Relaxed surfaces of Co5Ir2Pd8 (P-1)

Miller indices refer to the conventional cell with roughly a = 6.1 Å, b = 6.1 Å, c = 5.9 Å, alpha = 95.9°, beta = 72.0°, gamma = 90.0°. A slab's termination, or an adsorbate's site, needn't be the most stable one. Unless it was free, the lattice is the bulk crystal's, which may come from another functional.

A (212) slab (20 Co, 8 Ir and 32 Pd atoms, net moment 56.7 μB), relaxed in RPBE:
60
Lattice="7.1519 0 0 -2.6509 13.5019 0 0 0 21.1448" pbc="T T F"
Pd 4.332 13.459 7.146
Pd 6.459 2.663 7.209
Pd 1.495 4.483 7.222
Pd 5.859 5.399 7.15
Pd 0.391 9.856 7.221
Pd 4.836 10.716 7.157
Pd -0.078 12.606 7.228
Ir 1.997 1.781 7.335
Pd 0.891 7.171 7.252
Co 4.397 0.991 7.35
Co 3.898 3.435 7.369
Co 3.376 6.371 7.378
Ir 5.332 8.074 7.395
Co 2.886 8.868 7.365
Co 2.327 11.608 7.354
Co 2.951 0.659 9.363
Ir 4.875 2.364 9.444
Co 2.428 3.208 9.38
Pd 4.351 5.029 9.411
Co 1.866 5.944 9.382
Pd 3.289 10.431 9.413
Pd 2.735 13.154 9.353
Pd 0.425 1.456 9.549
Pd -0.09 4.173 9.527
Pd 3.777 7.72 9.513
Co 1.272 8.726 9.488
Ir -1.153 9.55 9.499
Co 0.79 11.226 9.456
Pd -1.627 12.268 9.503
Pd -0.598 6.867 9.582
Pd 3.263 2.013 11.618
Pd 2.748 4.73 11.596
Pd 2.149 7.419 11.642
Ir 1.675 10.138 11.646
Pd 3.897 11.968 11.632
Pd 1.12 12.821 11.563
Pd 5.974 1.157 11.734
Ir 5.45 3.822 11.701
Co -0.268 8.462 11.689
Pd 4.385 9.257 11.732
Co -0.75 10.962 11.656
Co 1.307 0.241 11.763
Co 0.745 2.978 11.764
Co 0.221 5.527 11.782
Pd 4.938 6.534 11.792
Ir 2.342 11.614 13.75
Co 6.426 2.751 13.775
Ir 1.176 4.405 13.81
Co 5.927 5.194 13.795
Co 5.347 8.08 13.791
Co 4.787 10.82 13.78
Co 4.298 13.317 13.767
Pd 1.678 1.703 13.923
Pd 3.865 3.523 13.936
Pd 0.6 7.082 13.916
Pd 0.131 9.832 13.924
Pd -0.37 12.516 13.893
Pd 4.465 0.786 13.995
Pd 3.341 6.229 13.998
Pd 2.837 8.972 13.987

A (212) slab with H added as an adsorbate (20 Co, 1 H, 8 Ir and 32 Pd atoms, net moment 56.1 μB), relaxed in RPBE with the first 30 atoms held:
61
Lattice="7.1519 0 0 -2.6509 13.5019 0 0 0 21.1448" pbc="T T F"
Pd 5.859 5.399 5.9
Pd 4.836 10.716 5.907
Pd 4.332 13.459 5.896
Pd 6.459 2.663 5.959
Pd 1.495 4.483 5.972
Pd 0.891 7.171 6.002
Pd 0.391 9.856 5.971
Pd -0.078 12.606 5.978
Co 4.397 0.991 6.1
Ir 1.997 1.781 6.085
Co 3.898 3.435 6.119
Co 3.376 6.371 6.128
Ir 5.332 8.074 6.145
Co 2.886 8.868 6.115
Co 2.327 11.608 6.104
Co 2.951 0.659 8.113
Co 2.428 3.208 8.13
Co 1.866 5.944 8.132
Pd 2.735 13.154 8.103
Ir 4.875 2.364 8.194
Pd 4.351 5.029 8.161
Co 1.272 8.726 8.238
Ir -1.153 9.55 8.249
Pd 3.289 10.431 8.163
Co 0.79 11.226 8.206
Pd 0.425 1.456 8.299
Pd -0.09 4.173 8.277
Pd -0.598 6.867 8.332
Pd 3.777 7.72 8.263
Pd -1.627 12.268 8.253
Pd 2.743 4.728 10.343
Pd 1.124 12.816 10.318
Pd 3.254 2.006 10.368
Ir 5.445 3.815 10.448
Pd 2.14 7.421 10.392
Co -0.277 8.466 10.446
Ir 1.673 10.141 10.402
Co -0.761 10.966 10.414
Pd 3.882 11.957 10.376
Co 1.301 0.223 10.517
Pd 5.97 1.147 10.489
Co 0.738 2.978 10.513
Co 0.216 5.523 10.533
Pd 4.935 6.531 10.544
Pd 4.376 9.253 10.478
Co 6.416 2.749 12.525
Co 5.921 5.189 12.542
Co 5.338 8.079 12.537
Co 4.784 10.808 12.518
Co 4.284 13.31 12.519
Ir 1.171 4.401 12.558
Ir 2.322 11.638 12.565
Pd -0.381 12.52 12.644
Pd 1.666 1.702 12.671
Pd 3.854 3.526 12.683
Pd 3.332 6.226 12.748
Pd 0.592 7.074 12.666
Pd 2.833 8.96 12.732
Pd 0.122 9.821 12.673
Pd 4.454 0.806 12.754
H 2.036 11.355 14.115

A (212) slab with H added as an adsorbate (20 Co, 1 H, 8 Ir and 32 Pd atoms, net moment 56 μB), relaxed in RPBE with the first 30 atoms held:
61
Lattice="7.1519 0 0 -2.6509 13.5019 0 0 0 21.1448" pbc="T T F"
Pd 5.859 5.399 5.9
Pd 4.836 10.716 5.907
Pd 4.332 13.459 5.896
Pd 6.459 2.663 5.959
Pd 1.495 4.483 5.972
Pd 0.891 7.171 6.002
Pd 0.391 9.856 5.971
Pd -0.078 12.606 5.978
Co 4.397 0.991 6.1
Ir 1.997 1.781 6.085
Co 3.898 3.435 6.119
Co 3.376 6.371 6.128
Ir 5.332 8.074 6.145
Co 2.886 8.868 6.115
Co 2.327 11.608 6.104
Co 2.951 0.659 8.113
Co 2.428 3.208 8.13
Co 1.866 5.944 8.132
Pd 2.735 13.154 8.103
Ir 4.875 2.364 8.194
Pd 4.351 5.029 8.161
Co 1.272 8.726 8.238
Ir -1.153 9.55 8.249
Pd 3.289 10.431 8.163
Co 0.79 11.226 8.206
Pd 0.425 1.456 8.299
Pd -0.09 4.173 8.277
Pd -0.598 6.867 8.332
Pd 3.777 7.72 8.263
Pd -1.627 12.268 8.253
Pd 2.737 4.729 10.343
Pd 1.11 12.819 10.318
Pd 3.247 2.009 10.366
Ir 5.438 3.817 10.447
Pd 2.134 7.419 10.388
Co -0.281 8.469 10.449
Ir 1.665 10.14 10.409
Co -0.768 10.966 10.404
Pd 3.878 11.961 10.378
Co 1.295 0.221 10.522
Pd 5.964 1.149 10.485
Co 0.731 2.978 10.514
Co 0.21 5.522 10.533
Pd 4.929 6.53 10.54
Pd 4.373 9.254 10.482
Co 6.407 2.745 12.523
Co 5.912 5.19 12.542
Co 5.339 8.071 12.531
Co 4.755 10.812 12.525
Ir 2.31 11.61 12.531
Co 4.272 13.315 12.512
Ir 1.162 4.397 12.558
Pd 4.449 0.802 12.745
Pd 1.656 1.703 12.67
Pd 3.846 3.523 12.681
Pd 3.326 6.222 12.745
Pd 0.589 7.068 12.666
Pd 2.834 8.949 12.737
Pd 0.104 9.813 12.696
Pd -0.411 12.519 12.665
H 1.121 11.285 13.685

A (212) slab with H added as an adsorbate (20 Co, 1 H, 8 Ir and 32 Pd atoms, net moment 56 μB), relaxed in RPBE with the first 30 atoms held:
61
Lattice="7.1519 0 0 -2.6509 13.5019 0 0 0 21.1448" pbc="T T F"
Pd 5.859 5.399 5.9
Pd 4.836 10.716 5.907
Pd 4.332 13.459 5.896
Pd 6.459 2.663 5.959
Pd 1.495 4.483 5.972
Pd 0.891 7.171 6.002
Pd 0.391 9.856 5.971
Pd -0.078 12.606 5.978
Co 4.397 0.991 6.1
Ir 1.997 1.781 6.085
Co 3.898 3.435 6.119
Co 3.376 6.371 6.128
Ir 5.332 8.074 6.145
Co 2.886 8.868 6.115
Co 2.327 11.608 6.104
Co 2.951 0.659 8.113
Co 2.428 3.208 8.13
Co 1.866 5.944 8.132
Pd 2.735 13.154 8.103
Ir 4.875 2.364 8.194
Pd 4.351 5.029 8.161
Co 1.272 8.726 8.238
Ir -1.153 9.55 8.249
Pd 3.289 10.431 8.163
Co 0.79 11.226 8.206
Pd 0.425 1.456 8.299
Pd -0.09 4.173 8.277
Pd -0.598 6.867 8.332
Pd 3.777 7.72 8.263
Pd -1.627 12.268 8.253
Pd 1.119 12.82 10.311
Pd 3.268 2.014 10.371
Pd 2.744 4.729 10.351
Pd 2.149 7.418 10.393
Co -0.264 8.459 10.438
Ir 1.675 10.137 10.399
Co -0.75 10.958 10.409
Pd 3.902 11.965 10.38
Co 1.311 0.241 10.507
Pd 5.974 1.151 10.483
Co 0.747 2.973 10.514
Ir 5.457 3.819 10.451
Co 0.221 5.531 10.534
Pd 4.936 6.531 10.545
Pd 4.383 9.255 10.478
Co 6.417 2.736 12.518
Co 5.933 5.194 12.539
Co 5.337 8.09 12.532
Co 4.787 10.813 12.528
Ir 2.341 11.616 12.496
Co 4.298 13.313 12.516
Ir 1.152 4.391 12.593
Pd -0.369 12.508 12.642
Pd 4.466 0.776 12.748
Pd 1.674 1.684 12.666
Pd 3.886 3.518 12.715
Pd 0.588 7.094 12.662
Pd 2.836 8.979 12.739
Pd 0.135 9.832 12.675
Pd 3.369 6.253 12.79
H 2.547 4.67 13.6

A (212) slab with OH added as an adsorbate (20 Co, 1 H, 8 Ir, 1 O and 32 Pd atoms, net moment 56.4 μB), relaxed in RPBE with the first 30 atoms held:
62
Lattice="7.1519 0 0 -2.6509 13.5019 0 0 0 21.1448" pbc="T T F"
Pd 5.859 5.399 5.9
Pd 4.836 10.716 5.907
Pd 4.332 13.459 5.896
Pd 6.459 2.663 5.959
Pd 1.495 4.483 5.972
Pd 0.891 7.171 6.002
Pd 0.391 9.856 5.971
Pd -0.078 12.606 5.978
Co 4.397 0.991 6.1
Ir 1.997 1.781 6.085
Co 3.898 3.435 6.119
Co 3.376 6.371 6.128
Ir 5.332 8.074 6.145
Co 2.886 8.868 6.115
Co 2.327 11.608 6.104
Co 2.951 0.659 8.113
Co 2.428 3.208 8.13
Co 1.866 5.944 8.132
Pd 2.735 13.154 8.103
Ir 4.875 2.364 8.194
Pd 4.351 5.029 8.161
Co 1.272 8.726 8.238
Ir -1.153 9.55 8.249
Pd 3.289 10.431 8.163
Co 0.79 11.226 8.206
Pd 0.425 1.456 8.299
Pd -0.09 4.173 8.277
Pd -0.598 6.867 8.332
Pd 3.777 7.72 8.263
Pd -1.627 12.268 8.253
Pd 2.749 4.725 10.343
Pd 1.127 12.823 10.305
Pd 3.262 2.012 10.367
Ir 5.449 3.82 10.447
Pd 2.157 7.413 10.378
Co -0.256 8.45 10.403
Ir 1.676 10.132 10.414
Co -0.738 10.972 10.366
Pd 3.914 11.954 10.398
Co 1.309 0.244 10.499
Pd 5.974 1.152 10.482
Co 0.742 2.976 10.509
Co 0.224 5.519 10.527
Pd 4.413 9.256 10.526
Pd 4.947 6.541 10.556
Co 6.42 2.747 12.526
Co 5.93 5.191 12.544
Ir 2.334 11.64 12.498
Co 4.295 13.33 12.524
Ir 1.175 4.389 12.558
Pd 0.629 7.053 12.646
Pd 0.176 9.849 12.624
Pd -0.362 12.544 12.616
Pd 1.676 1.708 12.668
Pd 3.866 3.519 12.686
Pd 3.328 6.207 12.743
Co 5.35 7.959 12.657
Pd 2.789 8.95 12.701
Co 4.723 10.904 12.676
Pd 4.466 0.798 12.751
O -1.679 9.499 13.948
H -1.616 9.487 14.918

A (212) slab with OH added as an adsorbate (20 Co, 1 H, 8 Ir, 1 O and 32 Pd atoms, net moment 56.7 μB), relaxed in RPBE with the first 30 atoms held:
62
Lattice="7.1519 0 0 -2.6509 13.5019 0 0 0 21.1448" pbc="T T F"
Pd 5.859 5.399 5.9
Pd 4.836 10.716 5.907
Pd 4.332 13.459 5.896
Pd 6.459 2.663 5.959
Pd 1.495 4.483 5.972
Pd 0.891 7.171 6.002
Pd 0.391 9.856 5.971
Pd -0.078 12.606 5.978
Co 4.397 0.991 6.1
Ir 1.997 1.781 6.085
Co 3.898 3.435 6.119
Co 3.376 6.371 6.128
Ir 5.332 8.074 6.145
Co 2.886 8.868 6.115
Co 2.327 11.608 6.104
Co 2.951 0.659 8.113
Co 2.428 3.208 8.13
Co 1.866 5.944 8.132
Pd 2.735 13.154 8.103
Ir 4.875 2.364 8.194
Pd 4.351 5.029 8.161
Co 1.272 8.726 8.238
Ir -1.153 9.55 8.249
Pd 3.289 10.431 8.163
Co 0.79 11.226 8.206
Pd 0.425 1.456 8.299
Pd -0.09 4.173 8.277
Pd -0.598 6.867 8.332
Pd 3.777 7.72 8.263
Pd -1.627 12.268 8.253
Pd 2.753 4.73 10.336
Pd 1.115 12.819 10.312
Pd 3.255 2.01 10.362
Pd 2.143 7.414 10.384
Co -0.275 8.47 10.431
Ir 1.673 10.141 10.388
Co -0.76 10.966 10.402
Pd 3.895 11.967 10.381
Co 1.303 0.235 10.508
Pd 5.967 1.157 10.481
Co 0.74 2.971 10.504
Ir 5.449 3.833 10.469
Co 0.212 5.512 10.536
Pd 4.382 9.249 10.489
Pd 4.948 6.543 10.579
Co 6.423 2.728 12.526
Ir 1.194 4.379 12.538
Co 4.779 10.812 12.535
Ir 2.339 11.621 12.499
Co 4.292 13.32 12.521
Co 5.952 5.135 12.63
Pd 0.626 7.1 12.613
Co 5.32 8.187 12.641
Pd -0.382 12.523 12.645
Pd 4.459 0.774 12.747
Pd 1.668 1.689 12.669
Pd 3.849 3.485 12.68
Pd 2.798 8.988 12.729
Pd 0.137 9.862 12.656
Pd 3.241 6.183 12.776
O 5.434 6.646 13.9
H 5.441 6.661 14.873
